Relaxed surfaces of VCoSn4 (P4/nbm)

Miller indices refer to the conventional cell with roughly a = 6.5 Å, c = 5.5 Å. A slab's termination, or an adsorbate's site, needn't be the most stable one. Unless it was free, the lattice is the bulk crystal's, which may come from another functional.

A (110) slab (4 Co, 16 Sn and 4 V atoms, net moment 10.5 μB), relaxed in RPBE with the first 12 atoms held:
24
Lattice="5.5923 0 0 0 9.4263 0 0 0 22.4423" pbc="T T F"
Sn 4.113 2.357 5.997
Sn 1.479 7.07 5.997
V 0 0 6.82
V 0 4.713 6.82
Co 2.796 0 7.073
Co 2.796 4.713 7.073
Sn 1.46 2.357 7.382
Sn 4.132 7.07 7.382
Sn 4.141 0.813 9.199
Sn 4.141 3.901 9.199
Sn 1.452 5.526 9.199
Sn 1.452 8.614 9.199
Sn 1.4 2.357 10.625
Sn 4.192 7.07 10.625
Co 2.796 0 11.414
Co 2.796 4.713 11.414
V 0 0 11.582
V 0 4.713 11.582
Sn 4.074 2.357 12.304
Sn 1.518 7.07 12.304
Sn 1.565 0.82 13.838
Sn 1.565 3.893 13.838
Sn 4.028 5.533 13.838
Sn 4.028 8.606 13.838

A (110) slab with H added as an adsorbate (4 Co, 1 H, 16 Sn and 4 V atoms, net moment 11.2 μB), relaxed in RPBE with the first 12 atoms held:
25
Lattice="5.5923 0 0 0 9.4263 0 0 0 22.4423" pbc="T T F"
Sn 1.519 0.802 6.02
Sn 1.519 3.911 6.02
Sn 4.073 5.515 6.02
Sn 4.073 8.624 6.02
Sn 4.115 2.357 7.579
Sn 1.477 7.07 7.579
V 0 0 8.387
Co 2.796 0 8.387
V 0 4.713 8.387
Co 2.796 4.713 8.387
Sn 1.452 2.357 9.199
Sn 4.141 7.07 9.199
Sn 4.138 0.823 10.704
Sn 4.147 3.88 10.703
Sn 1.444 5.545 10.664
Sn 1.43 8.643 10.72
Sn 4.131 7.03 12.353
Sn 1.458 2.349 12.519
Co 2.767 4.744 12.802
Co 2.835 9.405 12.913
V 5.503 0.047 13.116
V 0.073 4.765 13.075
Sn 4.098 2.548 13.922
Sn 1.469 7.136 13.861
H 3.931 9.124 14.068

A (110) slab (4 Co, 16 Sn and 4 V atoms, net moment 11.1 μB), relaxed in RPBE with the first 12 atoms held:
24
Lattice="5.5923 0 0 0 9.4263 0 0 0 22.4423" pbc="T T F"
Sn 1.519 0.802 6.02
Sn 1.519 3.911 6.02
Sn 4.073 5.515 6.02
Sn 4.073 8.624 6.02
Sn 4.115 2.357 7.579
Sn 1.477 7.07 7.579
V 0 0 8.387
Co 2.796 0 8.387
V 0 4.713 8.387
Co 2.796 4.713 8.387
Sn 1.452 2.357 9.199
Sn 4.141 7.07 9.199
Sn 4.148 0.815 10.694
Sn 4.147 3.896 10.695
Sn 1.443 5.527 10.694
Sn 1.443 8.611 10.695
Sn 1.458 2.356 12.498
Sn 4.133 7.069 12.494
Co 2.8 0.003 12.818
Co 2.79 4.716 12.816
V 5.592 0 13.085
V 5.591 4.713 13.085
Sn 4.105 2.359 13.893
Sn 1.487 7.071 13.891
